Relaxed point defects in HgMg3Te4 (I-42m)

Each is one defect in a periodic cell, named by the atoms that it adds and removes. Nearby atoms may have rearranged, and its site needn't be the most stable one. Unless it was free, the lattice is the bulk crystal's, which may come from another functional.

One Te vacancy (Hg8Mg24Te31), relaxed in r2SCAN+rVV10:
63
Lattice="-12.9193 0 0 -12.9193 -12.9193 0 6.4596 6.4596 12.9138" pbc="T T T"
Hg -12.943 -6.373 0.022
Mg -3.141 -3.141 0.031
Hg -6.373 -0.023 0.022
Hg -12.139 -12.139 1.186
Te -1.502 -1.502 1.548
Te -17.711 -11.283 1.642
Te -14.543 -8.149 1.582
Te -8.109 -8.109 1.62
Te -11.283 -4.792 1.642
Te -4.795 -4.795 1.619
Te -8.149 -1.624 1.582
Mg -12.992 -9.814 3.155
Mg -19.407 -9.749 3.204
Mg -16.153 -6.511 3.201
Mg -9.749 -6.488 3.204
Mg -13.039 -3.226 3.174
Mg -6.511 -3.233 3.201
Mg -9.814 -0.073 3.155
Mg -3.226 -0.12 3.174
Te -11.358 -8.185 4.727
Te -8.185 1.561 4.727
Te -17.823 -8.086 4.781
Te -14.529 -4.92 4.812
Te -8.086 -4.904 4.781
Te -11.391 -1.63 4.793
Te -4.92 -1.609 4.812
Te -1.63 1.528 4.793
Mg -12.906 -6.53 6.413
Mg -6.477 -6.477 6.437
Hg -3.289 -3.289 6.434
Hg -9.696 -3.246 6.448
Mg -6.53 0.013 6.413
Hg -3.246 3.223 6.448
Mg -0.023 -0.023 6.458
Hg 3.239 3.239 6.512
Te -14.529 -8.065 8.085
Te -8.048 -8.048 8.118
Te -11.289 -4.945 8.076
Te -4.901 -4.901 8.101
Te -8.065 -1.61 8.085
Te -1.63 -1.63 8.069
Te -4.945 1.63 8.076
Te 1.572 1.572 8.095
Mg -12.915 -3.281 9.613
Mg -3.281 0.004 9.613
Mg -16.25 -6.566 9.722
Mg -6.566 -3.33 9.722
Mg -9.7 -0.017 9.686
Mg -0.017 3.219 9.686
Mg -9.572 -6.386 9.805
Mg -6.386 3.347 9.805
Te -14.533 -4.91 11.222
Te -11.307 -1.678 11.25
Te -4.91 -1.614 11.222
Te -1.678 1.612 11.25
Te -8.109 1.659 11.251
Te 1.659 4.81 11.251
Te -7.899 -4.951 11.493
Te -4.951 5.02 11.493
Mg -2.98 -2.98 12.559
Mg -9.648 -3.306 12.809
Mg -3.306 3.271 12.809
Hg 0.042 0.042 12.883
